Relaxed point defects in PtTeGe (Pca21)

Each is one defect in a periodic cell, named by the atoms that it adds and removes. Nearby atoms may have rearranged, and its site needn't be the most stable one. Unless it was free, the lattice is the bulk crystal's, which may come from another functional.

One Pt vacancy (Ge16Pt15Te16, charge -2, atomic moments summing to 1.4 μB), relaxed in r2SCAN+rVV10:
47
Lattice="6.2676 -6.3147 -6.2537 6.2676 6.3147 -6.2537 6.2676 -6.3147 6.2537" pbc="T T T"
Pt 12.615 -1.69 -9.404
Pt 9.508 1.692 -9.37
Te 10.132 -0.854 -8.653
Ge 13.316 -2.468 -7.154
Ge 16.434 -3.947 -7.037
Ge 10.288 -3.817 -7.028
Pt 9.284 -1.676 -6.225
Te 8.684 -5.453 -5.525
Te 14.876 -5.497 -5.508
Te 5.533 -0.85 -5.51
Te 11.807 -0.873 -5.548
Te 8.654 0.878 -5.513
Ge 11.663 -3.872 -3.953
Ge 8.62 3.893 -3.954
Ge 5.481 -3.886 -3.944
Ge 8.602 -2.413 -3.924
Ge 14.894 -2.432 -3.932
Ge 5.514 2.389 -3.911
Pt 12.624 -8.038 -3.117
Pt 9.461 -4.623 -3.085
Pt 6.367 -1.686 -3.105
Pt 12.627 -1.709 -3.112
Pt 3.243 1.71 -3.101
Pt 9.487 1.698 -3.117
Te 10.135 -7.181 -2.389
Te 6.98 -5.471 -2.391
Te 13.261 -5.455 -2.423
Te 10.14 -0.853 -2.395
Te 3.892 -0.846 -2.383
Te 7.037 0.883 -2.267
Ge 13.321 -8.737 -0.81
Ge 3.926 -3.895 -0.809
Ge 10.187 -3.898 -0.799
Ge 7.026 -2.384 -0.768
Ge 13.326 -2.422 -0.814
Pt 12.453 -10.93 0.017
Pt 9.305 -8.037 0.012
Pt 6.175 -4.618 0.016
Pt 12.449 -4.619 0.021
Pt 3.056 -1.71 0.016
Pt 9.328 -1.704 0.025
Te 8.658 -5.482 0.728
Te 11.794 -0.849 0.698
Te 5.53 -0.776 0.763
Ge 5.478 -3.897 2.304
Ge 8.622 -2.429 2.317
Te 7.025 -5.455 3.866

One Pt vacancy (Ge16Pt15Te16, charge -4), relaxed in r2SCAN+rVV10:
47
Lattice="6.2676 -6.3147 -6.2537 6.2676 6.3147 -6.2537 6.2676 -6.3147 6.2537" pbc="T T T"
Pt 12.615 -1.688 -9.39
Pt 9.497 1.688 -9.374
Te 10.131 -0.858 -8.642
Ge 13.274 -2.603 -7.13
Ge 16.418 -3.927 -7.035
Ge 10.35 -3.815 -7.042
Pt 9.284 -1.686 -6.23
Te 8.684 -5.455 -5.526
Te 14.854 -5.493 -5.511
Te 11.814 -0.867 -5.543
Te 5.542 -0.822 -5.49
Te 8.654 0.883 -5.506
Ge 11.66 -3.87 -4.058
Ge 14.884 -2.428 -3.951
Ge 5.482 -3.899 -3.941
Ge 8.618 -2.42 -3.926
Ge 5.519 2.393 -3.887
Ge 8.61 3.899 -3.947
Pt 12.626 -8.033 -3.114
Pt 9.475 -4.614 -3.063
Pt 6.377 -1.702 -3.112
Pt 12.628 -1.708 -3.096
Pt 3.233 1.716 -3.099
Pt 9.491 1.704 -3.114
Te 10.136 -7.172 -2.389
Te 6.972 -5.485 -2.387
Te 13.239 -5.438 -2.424
Te 10.146 -0.852 -2.394
Te 3.891 -0.844 -2.388
Te 7.043 0.839 -2.257
Ge 13.318 -8.725 -0.804
Ge 3.922 -3.899 -0.818
Ge 10.197 -3.899 -0.79
Ge 7.033 -2.386 -0.772
Ge 13.32 -2.408 -0.808
Pt 12.441 -10.916 0.001
Pt 9.299 -8.027 -0.007
Pt 6.174 -4.611 0.007
Pt 12.465 -4.602 0.034
Pt 3.055 -1.714 0.012
Pt 9.331 -1.704 0.029
Te 8.653 -5.49 0.718
Te 11.79 -0.82 0.701
Te 5.529 -0.77 0.762
Ge 5.485 -3.896 2.306
Ge 8.627 -2.425 2.325
Te 7.032 -5.444 3.876

One Pt vacancy (Ge16Pt15Te16, charge -1, atomic moments summing to 0.7 μB), relaxed in r2SCAN+rVV10:
47
Lattice="6.2676 -6.3147 -6.2537 6.2676 6.3147 -6.2537 6.2676 -6.3147 6.2537" pbc="T T T"
Pt 12.613 -1.685 -9.425
Pt 9.512 1.69 -9.37
Te 10.133 -0.848 -8.657
Ge 13.282 -2.36 -7.179
Ge 16.448 -3.971 -7.042
Ge 10.289 -3.791 -7.04
Pt 9.288 -1.672 -6.22
Te 14.881 -5.504 -5.509
Te 8.706 -5.445 -5.528
Te 11.787 -0.858 -5.529
Te 8.65 0.871 -5.517
Ge 8.627 3.891 -3.958
Ge 5.479 -3.889 -3.949
Ge 11.651 -3.865 -3.895
Ge 8.598 -2.416 -3.921
Ge 14.89 -2.437 -3.912
Ge 5.517 2.386 -3.932
Pt 12.628 -8.035 -3.119
Pt 9.454 -4.632 -3.078
Pt 6.359 -1.69 -3.104
Pt 12.624 -1.708 -3.102
Pt 3.265 1.704 -3.101
Pt 9.496 1.692 -3.125
Te 10.137 -7.188 -2.386
Te 6.984 -5.467 -2.388
Te 13.272 -5.46 -2.423
Te 3.896 -0.851 -2.377
Te 10.139 -0.859 -2.391
Te 7.055 0.894 -2.297
Ge 13.323 -8.74 -0.813
Ge 3.926 -3.894 -0.804
Ge 10.178 -3.898 -0.797
Ge 7.024 -2.385 -0.764
Ge 13.332 -2.434 -0.812
Pt 12.47 -10.938 0.019
Pt 9.274 -8.067 0.015
Pt 6.173 -4.618 0.023
Pt 12.435 -4.636 0.01
Pt 3.059 -1.708 0.018
Pt 9.326 -1.705 0.025
Te 11.774 -7.186 0.731
Te 8.654 -5.485 0.745
Te 11.797 -0.858 0.688
Te 5.535 -0.772 0.758
Ge 5.483 -3.893 2.307
Ge 8.626 -2.431 2.315
Te 7.036 -5.455 3.864

One Pt vacancy (Ge16Pt15Te16, charge -3, atomic moments summing to 0.7 μB), loosely relaxed in r2SCAN+rVV10:
47
Lattice="6.2676 -6.3147 -6.2537 6.2676 6.3147 -6.2537 6.2676 -6.3147 6.2537" pbc="T T T"
Pt 12.61 -1.687 -9.401
Pt 9.502 1.688 -9.371
Te 10.131 -0.849 -8.646
Ge 13.241 -2.512 -7.153
Ge 10.359 -3.785 -7.055
Ge 16.426 -3.95 -7.037
Pt 9.287 -1.678 -6.222
Te 14.865 -5.502 -5.506
Te 8.705 -5.439 -5.534
Te 11.804 -0.861 -5.534
Te 5.52 -0.846 -5.505
Te 8.647 0.88 -5.509
Ge 11.652 -3.872 -4.038
Ge 5.481 -3.898 -3.939
Ge 8.617 -2.422 -3.92
Ge 14.88 -2.433 -3.931
Ge 5.519 2.387 -3.906
Ge 8.616 3.898 -3.948
Pt 12.627 -8.034 -3.113
Pt 9.474 -4.622 -3.062
Pt 6.37 -1.697 -3.108
Pt 12.623 -1.71 -3.092
Pt 3.247 1.712 -3.101
Pt 9.501 1.698 -3.122
Te 10.136 -7.178 -2.384
Te 6.978 -5.48 -2.389
Te 13.246 -5.441 -2.427
Te 10.145 -0.857 -2.387
Te 3.893 -0.845 -2.38
Te 7.06 0.86 -2.278
Ge 13.321 -8.732 -0.805
Ge 3.92 -3.896 -0.812
Ge 10.189 -3.896 -0.796
Ge 7.03 -2.387 -0.768
Ge 13.324 -2.421 -0.811
Pt 12.449 -10.925 0.011
Pt 9.276 -8.053 0.001
Pt 6.172 -4.613 0.009
Pt 12.447 -4.617 0.022
Pt 3.054 -1.71 0.017
Pt 9.329 -1.704 0.03
Te 8.65 -5.486 0.727
Te 11.798 -0.837 0.699
Te 5.533 -0.774 0.762
Ge 5.493 -3.897 2.309
Ge 8.629 -2.425 2.325
Te 7.041 -5.444 3.882

One Ge vacancy (Ge15Pt16Te16, charge -1, atomic moments summing to 0.8 μB), relaxed in r2SCAN+rVV10:
47
Lattice="6.2676 -6.3147 -6.2537 6.2676 6.3147 -6.2537 6.2676 -6.3147 6.2537" pbc="T T T"
Pt 12.647 -1.698 -9.376
Pt 9.503 1.712 -9.367
Te 10.201 -0.816 -8.724
Ge 10.193 -3.864 -7.084
Ge 13.339 -2.419 -7.054
Ge 7.098 -2.409 -7.048
Pt 9.359 -1.654 -6.367
Pt 12.445 -4.608 -6.242
Te 14.933 -5.47 -5.536
Te 8.674 -5.355 -5.477
Te 5.538 -0.858 -5.498
Te 11.793 -0.844 -5.539
Te 8.673 0.828 -5.523
Ge 11.732 -3.895 -3.933
Ge 5.513 -3.843 -3.918
Ge 14.874 -2.405 -3.913
Ge 5.486 2.42 -3.924
Ge 8.626 3.884 -3.92
Pt 12.634 -8.026 -3.099
Pt 6.252 -1.654 -3.056
Pt 12.604 -1.704 -3.098
Pt 3.209 1.713 -3.113
Pt 9.506 1.679 -3.107
Pt 9.547 -4.657 -3.05
Te 9.972 -1.067 -2.558
Te 10.165 -7.204 -2.374
Te 13.284 -5.458 -2.388
Te 7.031 -5.447 -2.39
Te 3.813 -0.796 -2.357
Te 7.001 0.838 -2.383
Ge 10.208 -10.22 -0.814
Ge 3.923 -3.88 -0.788
Ge 10.216 -3.906 -0.795
Ge 7.046 -2.432 -0.847
Ge 13.32 -2.421 -0.791
Pt 12.457 -10.912 0.028
Pt 9.32 -8.026 0.025
Pt 6.18 -4.617 0.025
Pt 12.456 -4.621 0.032
Pt 3.021 -1.671 0.033
Pt 9.299 -1.723 -0.001
Te 8.658 -5.463 0.743
Te 5.519 -0.851 0.733
Te 11.755 -0.826 0.706
Ge 5.48 -3.913 2.337
Ge 8.605 -2.422 2.296
Te 6.997 -5.468 3.879

One Ge vacancy (Ge15Pt16Te16, charge +1, atomic moments summing to 0.7 μB), relaxed in r2SCAN+rVV10:
47
Lattice="6.2676 -6.3147 -6.2537 6.2676 6.3147 -6.2537 6.2676 -6.3147 6.2537" pbc="T T T"
Pt 12.639 -1.675 -9.354
Pt 9.529 1.711 -9.341
Te 10.193 -0.819 -8.629
Ge 10.216 -3.862 -7.046
Ge 7.102 -2.404 -7.032
Ge 13.329 -2.381 -7.013
Ge 7.098 3.899 -7.049
Pt 9.366 -1.64 -6.256
Pt 12.471 -4.594 -6.215
Te 14.967 -5.465 -5.517
Te 8.673 -5.406 -5.492
Te 5.554 -0.83 -5.495
Te 8.697 0.925 -5.495
Te 11.799 -0.802 -5.442
Ge 14.88 -8.729 -3.858
Ge 8.61 -8.636 -3.942
Ge 5.517 -3.861 -3.912
Ge 11.849 -3.893 -3.912
Ge 14.951 -2.437 -3.926
Ge 5.519 2.425 -3.896
Te 8.935 -2.101 -3.634
Pt 12.644 -7.98 -3.078
Pt 9.567 -4.61 -3.052
Pt 12.71 -1.719 -3.091
Pt 6.359 -1.649 -3.053
Pt 3.23 1.714 -3.081
Pt 9.508 1.815 -3.11
Te 10.17 -7.122 -2.364
Te 7.04 -5.438 -2.377
Te 3.904 -0.816 -2.369
Te 13.324 -5.459 -2.345
Te 7.078 0.893 -2.346
Ge 10.214 -10.186 -0.798
Ge 3.958 -3.858 -0.789
Ge 10.235 -3.841 -0.746
Ge 7.059 -2.401 -0.73
Pt 12.462 -10.903 0.043
Pt 9.328 -7.985 0.031
Pt 6.199 -4.592 0.044
Pt 3.072 -1.656 0.023
Pt 12.476 -4.602 0.052
Pt 9.292 -1.71 0.079
Te 11.756 -0.84 0.654
Te 8.673 -5.439 0.756
Te 5.528 -0.804 0.762
Ge 5.489 -3.843 2.328
Te 6.937 -5.469 3.891

One Te vacancy (Ge16Pt16Te15, charge +2), loosely relaxed in r2SCAN+rVV10:
47
Lattice="6.2676 -6.3147 -6.2537 6.2676 6.3147 -6.2537 6.2676 -6.3147 6.2537" pbc="T T T"
Pt 12.62 -1.709 -9.383
Pt 9.502 1.674 -9.368
Te 10.167 -0.858 -8.644
Ge 10.2 -3.897 -7.077
Ge 7.101 3.866 -7.079
Ge 13.294 -2.414 -7.048
Pt 12.452 -4.63 -6.248
Pt 9.306 -1.69 -6.219
Te 14.939 -5.49 -5.534
Te 8.652 -5.44 -5.535
Te 11.752 -0.848 -5.45
Te 8.659 0.874 -5.511
Ge 11.803 -3.898 -3.958
Ge 8.525 -2.509 -4.038
Ge 5.491 -3.919 -3.935
Ge 14.948 -2.481 -3.949
Ge 5.512 2.386 -3.928
Pt 12.618 -7.999 -3.115
Pt 9.519 -4.545 -3.11
Pt 6.407 -1.698 -3.11
Pt 12.725 -1.749 -3.123
Pt 3.213 1.681 -3.115
Pt 9.486 1.8 -3.142
Te 10.151 -7.141 -2.385
Te 7.019 -5.479 -2.392
Te 13.29 -5.47 -2.384
Te 3.885 -0.856 -2.4
Te 7.088 0.825 -2.38
Ge 10.186 -10.21 -0.823
Ge 13.306 -8.736 -0.814
Ge 3.926 -3.91 -0.812
Ge 10.21 -3.84 -0.787
Ge 7.054 -2.439 -0.769
Pt 12.436 -10.933 0.012
Pt 9.287 -8.013 0.014
Pt 6.164 -4.629 0.015
Pt 12.453 -4.627 0.014
Pt 3.064 -1.698 0.01
Pt 9.266 -1.73 0.083
Te 11.748 -0.868 0.625
Te 11.786 -7.158 0.731
Te 8.649 -5.452 0.715
Te 5.517 -0.836 0.729
Ge 5.457 -3.85 2.281
Ge 2.328 -2.334 2.288
Ge 8.585 -2.447 2.396
Te 6.88 -5.501 3.848

One interstitial Pt atom (Ge16Pt17Te16, charge +2), relaxed in r2SCAN+rVV10:
49
Lattice="6.2676 -6.3147 -6.2537 6.2676 6.3147 -6.2537 6.2676 -6.3147 6.2537" pbc="T T T"
Pt 12.656 -1.718 -9.384
Pt 9.487 1.674 -9.394
Te 10.206 -0.846 -8.773
Ge 10.238 -3.901 -7.106
Ge 13.329 -2.452 -7.07
Pt 9.395 -1.681 -6.474
Pt 12.454 -4.623 -6.241
Te 11.779 -0.881 -5.559
Te 8.669 0.794 -5.57
Te 14.926 -5.491 -5.548
Te 8.666 -5.415 -5.508
Pt 7.209 -2.634 -5.158
Ge 14.872 -2.458 -3.957
Ge 8.609 3.856 -3.966
Ge 5.459 -3.925 -3.877
Ge 11.763 -3.919 -3.925
Ge 5.496 2.406 -3.919
Ge 8.668 -2.504 -3.354
Pt 12.613 -7.999 -3.227
Pt 9.486 1.68 -3.151
Pt 12.646 -1.732 -3.141
Pt 3.225 1.686 -3.128
Pt 9.556 -4.691 -3.001
Pt 6.257 -1.648 -2.874
Te 10.167 -7.235 -2.407
Te 7.026 -5.512 -2.397
Te 13.301 -5.481 -2.406
Te 3.807 -0.846 -2.387
Te 7.033 0.864 -2.368
Te 10.256 -0.773 -2.344
Ge 13.486 -8.876 -1.219
Ge 10.19 -10.236 -0.841
Ge 3.911 -3.909 -0.804
Ge 13.357 -2.462 -0.826
Ge 10.23 -3.928 -0.734
Ge 7.04 -2.457 -0.693
Pt 12.406 -11.085 -0.109
Pt 9.304 -8.049 0.002
Pt 6.162 -4.658 -0.006
Pt 12.478 -4.628 0.023
Pt 3.031 -1.704 0.008
Pt 9.327 -1.721 0.011
Te 8.635 -5.504 0.717
Te 11.809 -0.892 0.698
Te 5.478 -0.832 0.701
Te 11.692 -7.065 0.804
Ge 5.447 -3.906 2.258
Ge 8.635 -2.447 2.253
Te 7.02 -5.492 3.781

One interstitial Pt atom (Ge16Pt17Te16, charge +4), loosely relaxed in r2SCAN+rVV10:
49
Lattice="6.2676 -6.3147 -6.2537 6.2676 6.3147 -6.2537 6.2676 -6.3147 6.2537" pbc="T T T"
Pt 12.586 -1.664 -9.378
Pt 9.435 1.709 -9.378
Te 10.121 -0.812 -8.653
Ge 10.184 -3.796 -7.118
Ge 13.323 -2.333 -7.093
Ge 10.12 2.351 -7.074
Ge 16.355 -3.884 -7.01
Ge 7.03 3.905 -7.013
Pt 12.408 -4.46 -6.279
Pt 9.288 -1.654 -6.256
Te 8.686 -5.451 -5.574
Te 14.797 -5.455 -5.513
Te 11.763 -0.826 -5.525
Te 8.596 0.854 -5.492
Pt 11.025 -6.067 -4.575
Ge 8.615 -2.344 -3.975
Ge 5.401 -3.849 -3.95
Ge 14.872 -2.393 -3.876
Ge 5.454 2.444 -3.923
Ge 8.533 3.858 -3.913
Ge 11.712 -3.783 -3.825
Pt 6.348 -1.664 -3.183
Pt 12.616 -8.071 -3.061
Pt 12.633 -1.648 -3.074
Pt 3.217 1.711 -3.11
Pt 9.433 1.688 -3.073
Pt 9.398 -4.496 -3.017
Te 10.092 -7.227 -2.351
Te 13.261 -5.47 -2.37
Te 6.966 -5.426 -2.414
Te 3.914 -0.819 -2.356
Te 10.148 -0.803 -2.384
Te 6.975 0.879 -2.376
Ge 7.438 -2.637 -1.205
Ge 13.295 -8.747 -0.759
Ge 10.217 -3.888 -0.735
Pt 12.367 -10.923 0.023
Pt 6.142 -4.631 0.028
Pt 12.438 -4.613 0.036
Pt 3.032 -1.737 0.036
Pt 9.352 -1.69 0.022
Pt 9.271 -7.993 0.071
Te 5.664 -1.79 0.567
Te 11.745 -7.134 0.717
Te 8.635 -5.459 0.753
Te 11.76 -0.8 0.755
Ge 8.622 -2.416 2.352
Ge 5.419 -3.995 2.463
Te 7.056 -5.485 3.901

One interstitial Pt atom (Ge16Pt17Te16, charge -2), relaxed in r2SCAN+rVV10:
49
Lattice="6.2676 -6.3147 -6.2537 6.2676 6.3147 -6.2537 6.2676 -6.3147 6.2537" pbc="T T T"
Pt 12.642 -1.783 -9.374
Pt 9.41 1.651 -9.365
Te 10.185 -0.857 -8.688
Ge 10.202 -3.877 -7.085
Ge 16.4 -3.932 -7.123
Ge 13.318 -2.449 -7.042
Pt 12.453 -4.632 -6.253
Pt 9.364 -1.663 -6.302
Te 8.721 -5.492 -5.515
Te 14.887 -5.531 -5.536
Te 5.517 -0.787 -5.497
Te 11.803 -0.837 -5.492
Te 8.688 0.843 -5.545
Te 5.498 5.51 -5.485
Ge 4.972 -3.584 -4.285
Ge 11.831 -3.883 -3.955
Ge 8.759 -2.317 -4.014
Ge 5.47 2.395 -3.964
Pt 7.197 -4.096 -3.941
Ge 14.855 -2.428 -3.907
Ge 8.636 3.869 -3.94
Pt 12.639 -8.035 -3.111
Pt 9.721 -4.646 -3.076
Pt 12.648 -1.691 -3.101
Pt 6.344 -1.614 -3.058
Pt 3.235 1.684 -3.105
Pt 9.489 1.677 -3.141
Te 10.177 -7.214 -2.365
Te 13.269 -5.496 -2.364
Te 3.865 -0.865 -2.362
Te 10.189 -0.83 -2.354
Te 7.015 0.859 -2.398
Te 7.137 -5.765 -2.118
Ge 13.327 -8.705 -0.817
Ge 3.943 -3.914 -0.847
Ge 10.244 -3.909 -0.796
Ge 7.039 -2.442 -0.815
Ge 13.3 -2.398 -0.773
Pt 12.382 -10.911 -0.155
Pt 9.311 -8.082 0.031
Pt 12.473 -4.614 0.011
Pt 3.05 -1.738 0.019
Pt 9.313 -1.748 0.003
Pt 6.175 -4.619 0.063
Te 5.521 -0.853 0.75
Te 8.693 -5.491 0.771
Ge 5.482 -3.894 2.318
Ge 8.63 -2.431 2.316
Te 7.031 -5.469 3.842

One interstitial Pt atom (Ge16Pt17Te16, charge -1, atomic moments summing to 0.8 μB), loosely relaxed in r2SCAN+rVV10:
49
Lattice="6.2676 -6.3147 -6.2537 6.2676 6.3147 -6.2537 6.2676 -6.3147 6.2537" pbc="T T T"
Pt 12.631 -1.779 -9.368
Pt 9.403 1.668 -9.364
Te 10.17 -0.852 -8.694
Ge 10.205 -3.874 -7.084
Ge 16.386 -3.918 -7.117
Ge 13.322 -2.455 -7.046
Pt 9.37 -1.66 -6.292
Pt 12.447 -4.634 -6.249
Te 8.739 -5.495 -5.519
Te 14.884 -5.517 -5.533
Te 5.535 -0.816 -5.519
Te 11.811 -0.845 -5.504
Te 8.689 0.85 -5.545
Te 5.524 5.491 -5.506
Ge 4.997 -3.627 -4.244
Pt 7.226 -4.117 -3.953
Ge 11.83 -3.881 -3.951
Ge 8.762 -2.317 -4.006
Ge 5.47 2.391 -3.958
Ge 14.844 -2.408 -3.912
Ge 8.622 3.864 -3.947
Pt 12.632 -8.03 -3.115
Pt 9.727 -4.652 -3.061
Pt 12.635 -1.682 -3.096
Pt 6.336 -1.627 -3.074
Pt 3.237 1.69 -3.103
Pt 9.48 1.678 -3.134
Te 10.166 -7.224 -2.381
Te 13.267 -5.491 -2.37
Te 3.859 -0.86 -2.371
Te 10.176 -0.829 -2.355
Te 7.012 0.853 -2.401
Te 7.15 -5.763 -2.111
Ge 13.341 -8.709 -0.832
Ge 3.939 -3.916 -0.838
Ge 10.245 -3.901 -0.786
Ge 7.05 -2.445 -0.821
Ge 13.309 -2.412 -0.787
Pt 12.36 -10.895 -0.142
Pt 9.309 -8.056 0.035
Pt 12.47 -4.621 0.018
Pt 3.049 -1.737 0.016
Pt 9.322 -1.736 0.015
Pt 6.166 -4.62 0.063
Te 5.527 -0.868 0.734
Te 8.69 -5.466 0.771
Ge 5.475 -3.896 2.325
Ge 8.622 -2.43 2.317
Te 7.031 -5.46 3.852

One interstitial Ge atom (Ge17Pt16Te16, charge +2), loosely relaxed in r2SCAN+rVV10:
49
Lattice="6.2676 -6.3147 -6.2537 6.2676 6.3147 -6.2537 6.2676 -6.3147 6.2537" pbc="T T T"
Pt 12.616 -1.716 -9.444
Pt 9.462 1.656 -9.429
Te 10.166 -0.834 -8.761
Ge 10.197 -3.919 -7.15
Ge 13.31 -2.432 -7.134
Ge 10.14 2.339 -7.109
Pt 9.3 -1.694 -6.438
Pt 12.437 -4.623 -6.291
Te 14.922 -5.466 -5.573
Te 11.754 -0.911 -5.582
Te 8.695 -5.578 -5.55
Te 8.644 0.789 -5.54
Ge 7.992 -2.951 -4.84
Ge 11.739 -3.903 -3.985
Ge 14.872 -2.462 -4.024
Ge 5.498 2.392 -3.988
Ge 8.585 3.869 -4.032
Ge 5.42 -3.917 -3.924
Pt 12.594 -7.989 -3.222
Pt 12.651 -1.722 -3.191
Pt 3.234 1.685 -3.178
Pt 9.491 1.723 -3.162
Pt 9.495 -4.664 -3.072
Pt 6.277 -1.693 -3.065
Te 10.115 -7.198 -2.467
Te 13.268 -5.456 -2.451
Ge 8.628 -2.45 -2.462
Te 3.824 -0.882 -2.465
Te 6.98 -5.518 -2.42
Te 7.009 0.852 -2.419
Te 10.376 -0.635 -2.331
Ge 13.252 -8.669 -1.004
Ge 13.348 -2.454 -0.892
Ge 10.181 -10.191 -0.846
Ge 10.244 -3.964 -0.724
Ge 6.877 -2.481 -0.66
Pt 3.057 -1.757 -0.073
Pt 12.456 -10.879 0.002
Pt 9.298 -8.007 -0.046
Pt 6.133 -4.698 0.003
Pt 12.484 -4.645 -0.027
Pt 9.314 -1.708 0.01
Te 11.777 -7.163 0.677
Te 8.628 -5.499 0.702
Te 11.837 -0.858 0.66
Te 5.471 -0.805 0.702
Ge 5.473 -3.904 2.268
Ge 8.614 -2.428 2.284
Te 7.046 -5.443 3.837

One interstitial Ge atom (Ge17Pt16Te16, charge +4), loosely relaxed in r2SCAN+rVV10:
49
Lattice="6.2676 -6.3147 -6.2537 6.2676 6.3147 -6.2537 6.2676 -6.3147 6.2537" pbc="T T T"
Pt 12.631 -1.725 -9.43
Pt 9.459 1.647 -9.414
Te 10.162 -0.867 -8.772
Ge 10.254 -3.903 -7.192
Ge 13.339 -2.437 -7.13
Ge 10.152 2.35 -7.114
Pt 9.309 -1.712 -6.458
Pt 12.466 -4.621 -6.304
Pt 6.27 -4.558 -6.234
Te 8.763 -5.538 -5.577
Te 14.938 -5.465 -5.591
Te 11.777 -0.893 -5.596
Te 8.663 0.799 -5.569
Ge 7.896 -2.933 -4.894
Ge 11.752 -3.894 -3.991
Ge 14.894 -2.461 -4.012
Ge 5.509 2.388 -4
Ge 8.593 3.863 -4.016
Ge 5.425 -3.952 -3.88
Pt 12.593 -7.978 -3.242
Pt 12.676 -1.713 -3.175
Pt 3.248 1.674 -3.19
Pt 9.501 1.714 -3.16
Pt 9.498 -4.655 -3.077
Pt 6.34 -1.711 -3.115
Te 10.124 -7.202 -2.465
Te 13.265 -5.455 -2.463
Ge 8.681 -2.438 -2.521
Te 3.871 -0.894 -2.467
Te 7 -5.54 -2.404
Te 10.402 -0.629 -2.362
Te 7.022 0.85 -2.443
Ge 13.261 -8.653 -1.045
Ge 13.355 -2.47 -0.878
Ge 10.217 -10.19 -0.84
Ge 10.256 -3.975 -0.74
Ge 6.872 -2.474 -0.687
Pt 3.052 -1.76 -0.063
Pt 9.322 -1.71 -0.059
Pt 9.315 -8.016 -0.045
Pt 6.145 -4.683 -0.007
Pt 12.496 -4.65 -0.037
Te 11.781 -7.159 0.672
Te 8.634 -5.507 0.691
Te 11.841 -0.851 0.674
Te 5.481 -0.795 0.687
Ge 8.607 -2.447 2.238
Ge 5.475 -3.894 2.261
Te 7.069 -5.422 3.833

One interstitial Ge atom (Ge17Pt16Te16, charge +3, atomic moments summing to 0.8 μB), loosely relaxed in r2SCAN+rVV10:
49
Lattice="6.2676 -6.3147 -6.2537 6.2676 6.3147 -6.2537 6.2676 -6.3147 6.2537" pbc="T T T"
Pt 12.613 -1.723 -9.428
Pt 9.45 1.653 -9.417
Te 10.152 -0.85 -8.763
Ge 10.218 -3.91 -7.169
Ge 13.317 -2.434 -7.124
Ge 10.136 2.344 -7.108
Pt 9.298 -1.702 -6.441
Pt 12.442 -4.624 -6.291
Te 8.721 -5.556 -5.562
Te 14.925 -5.464 -5.576
Te 11.76 -0.903 -5.582
Te 8.646 0.797 -5.549
Ge 7.961 -2.947 -4.851
Ge 11.737 -3.899 -3.983
Ge 14.877 -2.459 -4.013
Ge 5.494 2.389 -3.989
Ge 8.58 3.868 -4.017
Ge 5.411 -3.932 -3.904
Pt 12.586 -7.986 -3.224
Pt 12.657 -1.719 -3.178
Pt 3.231 1.677 -3.179
Pt 9.488 1.72 -3.156
Pt 9.484 -4.655 -3.071
Pt 6.305 -1.702 -3.089
Te 10.11 -7.199 -2.459
Te 13.257 -5.456 -2.451
Ge 8.646 -2.436 -2.475
Te 3.842 -0.891 -2.459
Te 6.976 -5.527 -2.413
Te 7.008 0.854 -2.425
Te 10.385 -0.629 -2.339
Ge 13.251 -8.664 -1.015
Ge 13.343 -2.462 -0.881
Ge 10.193 -10.19 -0.838
Ge 10.242 -3.972 -0.729
Ge 6.861 -2.478 -0.671
Pt 3.046 -1.76 -0.06
Pt 12.489 -10.878 0.016
Pt 9.301 -8.01 -0.039
Pt 6.129 -4.691 0
Pt 12.481 -4.649 -0.025
Pt 9.314 -1.709 -0.02
Te 11.773 -7.163 0.679
Te 8.623 -5.5 0.7
Te 11.833 -0.857 0.675
Te 5.472 -0.802 0.702
Ge 5.466 -3.9 2.268
Ge 8.603 -2.437 2.265
Te 7.047 -5.432 3.838

One interstitial Te atom (Ge16Pt16Te17, charge +2), loosely relaxed in r2SCAN+rVV10:
49
Lattice="6.2676 -6.3147 -6.2537 6.2676 6.3147 -6.2537 6.2676 -6.3147 6.2537" pbc="T T T"
Te 11.869 -0.755 -11.671
Pt 12.741 -1.663 -9.305
Pt 9.4 1.657 -9.259
Te 10.238 -0.801 -8.639
Ge 10.309 -3.843 -7.062
Ge 7.18 -2.352 -7.09
Ge 13.428 -2.377 -6.99
Ge 7.104 3.975 -6.979
Pt 6.377 -4.599 -6.31
Pt 9.443 -1.617 -6.302
Pt 12.535 -4.562 -6.18
Pt 6.276 1.774 -6.176
Te 8.847 -5.488 -5.508
Te 14.961 -5.469 -5.486
Te 11.884 -0.788 -5.484
Te 5.691 -0.726 -5.463
Te 8.764 0.929 -5.499
Ge 6.706 -3.74 -4.067
Ge 14.949 -8.704 -3.877
Ge 11.858 -3.869 -3.872
Te 8.852 -2.305 -3.854
Ge 5.578 2.486 -3.891
Ge 14.782 -2.337 -3.747
Pt 12.684 -7.984 -3.077
Pt 12.614 -1.621 -3.051
Pt 3.331 1.746 -3.075
Pt 9.568 1.76 -3.136
Pt 9.646 -4.684 -2.989
Pt 6.445 -1.509 -2.973
Te 10.239 -7.189 -2.312
Te 7.128 -5.504 -2.271
Te 13.272 -5.463 -2.29
Te 3.941 -0.8 -2.337
Te 7.122 0.96 -2.321
Te 10.432 -0.553 -2.053
Ge 10.315 -10.239 -0.894
Ge 3.999 -3.857 -0.801
Ge 10.303 -3.854 -0.722
Ge 7.119 -2.364 -0.712
Pt 6.269 -4.574 0.043
Pt 3.145 -1.671 0.036
Pt 9.445 -8.003 0.126
Pt 9.363 -1.697 0.095
Te 8.781 -5.457 0.794
Te 5.604 -0.794 0.786
Ge 10.682 -9.691 1.674
Ge 5.572 -3.853 2.312
Ge 2.421 -2.37 2.325
Te 7.133 -5.408 3.842
